Relaxed structures: Fm-3m LiF(100) on Pm-3m BaSnO3(110)

6 cells of LiF(100) on 2 of BaSnO3(110), with [001] along [001]; the film is strained by +4.0% and −2.0% in the plane and −0.3% along its normal. The learned potential PET-MAD placed the film on the substrate, for up to three pairs of terminations. DFT then relaxed up to 6 Å on each side of the interface, with the rest of the substrate held and the rest of the film rigid, and the same atoms of each slab alone.

The interface (14 Ba, 54 F, 54 Li, 42 O and 14 Sn atoms), relaxed in r2SCAN+rVV10:
178
Lattice="4.1233 0 0 0 11.6624 0 0 0 51.2" pbc="T T F"
O 2.063 4.471 6.652
O 2.063 10.302 6.652
Ba 0.001 5.684 7.661
Ba 0.001 11.515 7.661
O 0.001 2.621 7.805
O 0.001 8.452 7.805
Sn 2.063 2.974 7.902
Sn 2.063 8.805 7.902
O 2.062 1.304 9.1
O 2.062 7.136 9.1
O 2.058 4.23 9.473
O 2.058 10.061 9.473
O 4.123 0.017 10.732
Sn 2.061 5.826 10.736
O 4.123 5.848 10.732
Sn 2.061 11.657 10.736
Ba 4.121 2.889 10.782
Ba 4.121 8.72 10.782
O 2.062 1.458 12.205
O 2.062 4.373 12.205
O 2.062 7.289 12.205
O 2.062 10.205 12.205
Ba 0 0 13.662
O 0 2.916 13.662
Sn 2.062 2.916 13.662
Ba 0 5.831 13.662
O 0 8.747 13.662
Sn 2.062 8.747 13.662
O 2.062 1.458 15.12
O 2.062 4.373 15.12
O 2.062 7.289 15.12
O 2.062 10.205 15.12
O 0 0 16.578
Sn 2.062 0 16.578
Ba 0 2.916 16.578
O 0 5.831 16.578
Sn 2.062 5.831 16.578
Ba 0 8.747 16.578
O 2.062 1.458 18.036
O 2.062 4.373 18.036
O 2.062 7.289 18.036
O 2.062 10.205 18.036
Ba 0 0 19.494
O 0 2.916 19.494
Sn 2.062 2.916 19.494
Ba 0 5.831 19.494
O 0 8.747 19.494
Sn 2.062 8.747 19.494
O 2.062 1.458 20.951
O 2.062 4.373 20.951
O 2.062 7.289 20.951
O 2.062 10.205 20.951
O 0.001 0.008 22.413
Sn 2.062 0.007 22.415
Ba 0.005 2.893 22.41
Sn 2.063 5.821 22.418
O 0.001 5.867 22.425
Ba 4.122 8.736 22.365
O 2.07 4.273 23.726
O 2.062 10.078 23.68
O 2.068 1.339 24.002
O 2.057 7.188 24.03
Sn 2.054 8.833 25.237
O 0.014 2.735 25.257
Sn 2.077 2.932 25.31
Ba 4.121 5.698 25.384
O 4.116 8.507 25.412
Ba 4.112 11.649 25.47
O 2.055 4.487 26.5
O 2.059 10.338 26.468
F 2.118 1.615 27.117
Li 1.736 3.78 28.19
Li 1.823 10.848 28.24
Li 3.649 1.595 28.474
F 3.943 11.334 28.459
F 3.803 7.228 28.614
Li 3.845 9.14 28.588
F 3.902 3.424 28.658
F 1.745 9.098 28.8
Li 3.767 5.34 28.864
F 1.729 5.444 28.922
Li 1.754 7.26 28.876
F 3.81 1.468 30.543
Li 3.859 11.214 30.493
Li 3.844 3.393 30.613
F 3.826 9.273 30.628
F 1.788 11.259 30.551
F 1.776 3.342 30.692
Li 3.822 7.312 30.717
Li 1.771 9.281 30.668
Li 1.755 1.473 30.797
Li 1.751 5.308 30.761
F 3.812 5.348 30.754
F 1.76 7.312 30.776
F 1.768 9.279 32.649
Li 3.83 9.271 32.634
Li 1.775 11.184 32.635
F 3.835 11.209 32.619
F 1.765 1.452 32.669
Li 3.825 1.461 32.665
Li 1.771 3.41 32.661
F 3.832 3.383 32.658
F 1.763 5.342 32.694
Li 3.824 5.349 32.68
Li 1.765 7.313 32.681
F 3.827 7.32 32.678
Li 1.768 1.471 34.642
F 3.83 1.471 34.642
F 1.768 3.415 34.642
Li 3.83 3.415 34.642
Li 1.768 5.359 34.642
F 3.83 5.359 34.642
F 1.768 7.302 34.642
Li 3.83 7.302 34.642
Li 1.768 9.246 34.642
F 3.83 9.246 34.642
F 1.768 11.19 34.642
Li 3.83 11.19 34.642
F 1.768 1.471 36.619
Li 3.83 1.471 36.619
Li 1.768 3.415 36.619
F 3.83 3.415 36.619
F 1.768 5.359 36.619
Li 3.83 5.359 36.619
Li 1.768 7.302 36.619
F 3.83 7.302 36.619
F 1.768 9.246 36.619
Li 3.83 9.246 36.619
Li 1.768 11.19 36.619
F 3.83 11.19 36.619
Li 1.768 1.471 38.596
F 3.83 1.471 38.596
F 1.768 3.415 38.596
Li 3.83 3.415 38.596
Li 1.768 5.359 38.596
F 3.83 5.359 38.596
F 1.768 7.302 38.596
Li 3.83 7.302 38.596
Li 1.768 9.246 38.596
F 3.83 9.246 38.596
F 1.768 11.19 38.596
Li 3.83 11.19 38.596
F 1.768 1.471 40.574
Li 3.83 1.471 40.574
Li 1.768 3.415 40.574
F 3.83 3.415 40.574
F 1.768 5.359 40.574
Li 3.83 5.359 40.574
Li 1.768 7.302 40.574
F 3.83 7.302 40.574
F 1.768 9.246 40.574
Li 3.83 9.246 40.574
Li 1.768 11.19 40.574
F 3.83 11.19 40.574
Li 1.778 1.472 42.565
F 3.829 1.471 42.554
F 1.767 3.415 42.554
Li 3.839 3.415 42.565
Li 1.778 5.359 42.565
F 3.829 5.359 42.554
F 1.767 7.302 42.554
Li 3.839 7.303 42.565
Li 1.778 9.247 42.565
F 3.829 9.246 42.554
F 1.767 11.19 42.554
Li 3.839 11.19 42.565
Li 3.833 1.469 44.492
Li 1.772 3.413 44.492
Li 3.833 5.357 44.492
Li 1.772 7.301 44.492
Li 3.833 9.244 44.492
Li 1.772 11.188 44.492
F 1.77 1.472 44.573
F 3.831 3.416 44.573
F 1.77 5.359 44.573
F 3.831 7.303 44.573
F 1.77 9.247 44.573
F 3.831 11.191 44.573

The strained slab of Fm-3m LiF(100) alone (54 F and 54 Li atoms), relaxed in r2SCAN+rVV10:
108
Lattice="4.1233 0 0 0 11.6624 0 0 0 30.24" pbc="T T F"
F 1.773 1.468 7.181
Li 3.84 1.467 7.24
Li 1.775 3.412 7.241
F 3.836 3.412 7.181
F 1.773 5.356 7.182
Li 3.84 5.355 7.241
Li 1.779 7.299 7.241
F 3.834 7.3 7.182
F 1.773 9.243 7.181
Li 3.841 9.242 7.241
Li 1.777 11.185 7.241
F 3.835 11.187 7.181
Li 1.772 1.468 9.172
F 3.836 1.468 9.185
F 1.776 3.412 9.185
Li 3.829 3.411 9.174
Li 1.774 5.356 9.173
F 3.836 5.356 9.186
F 1.774 7.3 9.186
Li 3.835 7.299 9.173
Li 1.774 9.243 9.173
F 3.836 9.244 9.185
F 1.774 11.188 9.185
Li 3.834 11.187 9.173
F 1.774 1.469 11.163
Li 3.834 1.468 11.165
Li 1.772 3.413 11.163
F 3.836 3.413 11.163
F 1.774 5.357 11.163
Li 3.834 5.356 11.163
Li 1.772 7.3 11.164
F 3.836 7.301 11.163
F 1.774 9.244 11.163
Li 3.835 9.244 11.164
Li 1.773 11.187 11.164
F 3.835 11.188 11.163
Li 1.773 1.47 13.144
F 3.834 1.47 13.144
F 1.773 3.414 13.144
Li 3.834 3.414 13.144
Li 1.773 5.357 13.144
F 3.834 5.357 13.144
F 1.773 7.301 13.144
Li 3.834 7.301 13.144
Li 1.773 9.245 13.144
F 3.834 9.245 13.144
F 1.773 11.188 13.144
Li 3.834 11.188 13.144
F 1.773 1.47 15.122
Li 3.834 1.47 15.122
Li 1.773 3.414 15.122
F 3.834 3.414 15.122
F 1.773 5.357 15.122
Li 3.834 5.357 15.122
Li 1.773 7.301 15.122
F 3.834 7.301 15.122
F 1.773 9.245 15.122
Li 3.834 9.245 15.122
Li 1.773 11.188 15.122
F 3.834 11.188 15.122
Li 1.773 1.47 17.099
F 3.834 1.47 17.099
F 1.773 3.414 17.099
Li 3.834 3.414 17.099
Li 1.773 5.357 17.099
F 3.834 5.357 17.099
F 1.773 7.301 17.099
Li 3.834 7.301 17.099
Li 1.773 9.245 17.099
F 3.834 9.245 17.099
F 1.773 11.188 17.099
Li 3.834 11.188 17.099
F 1.773 1.47 19.076
Li 3.834 1.47 19.076
Li 1.773 3.414 19.076
F 3.834 3.414 19.076
F 1.773 5.357 19.076
Li 3.834 5.357 19.076
Li 1.773 7.301 19.076
F 3.834 7.301 19.076
F 1.773 9.245 19.076
Li 3.834 9.245 19.076
Li 1.773 11.188 19.076
F 3.834 11.188 19.076
Li 1.782 1.47 21.068
F 3.834 1.47 21.057
F 1.772 3.414 21.057
Li 3.844 3.414 21.068
Li 1.782 5.358 21.068
F 3.834 5.357 21.057
F 1.772 7.301 21.057
Li 3.844 7.302 21.068
Li 1.782 9.245 21.068
F 3.834 9.245 21.057
F 1.772 11.189 21.057
Li 3.844 11.189 21.068
Li 3.838 1.468 22.995
Li 1.777 3.412 22.995
Li 3.838 5.356 22.995
Li 1.777 7.299 22.995
Li 3.838 9.243 22.995
Li 1.777 11.187 22.995
F 1.774 1.471 23.076
F 3.836 3.414 23.076
F 1.774 5.358 23.076
F 3.836 7.302 23.076
F 1.774 9.246 23.076
F 3.836 11.189 23.076
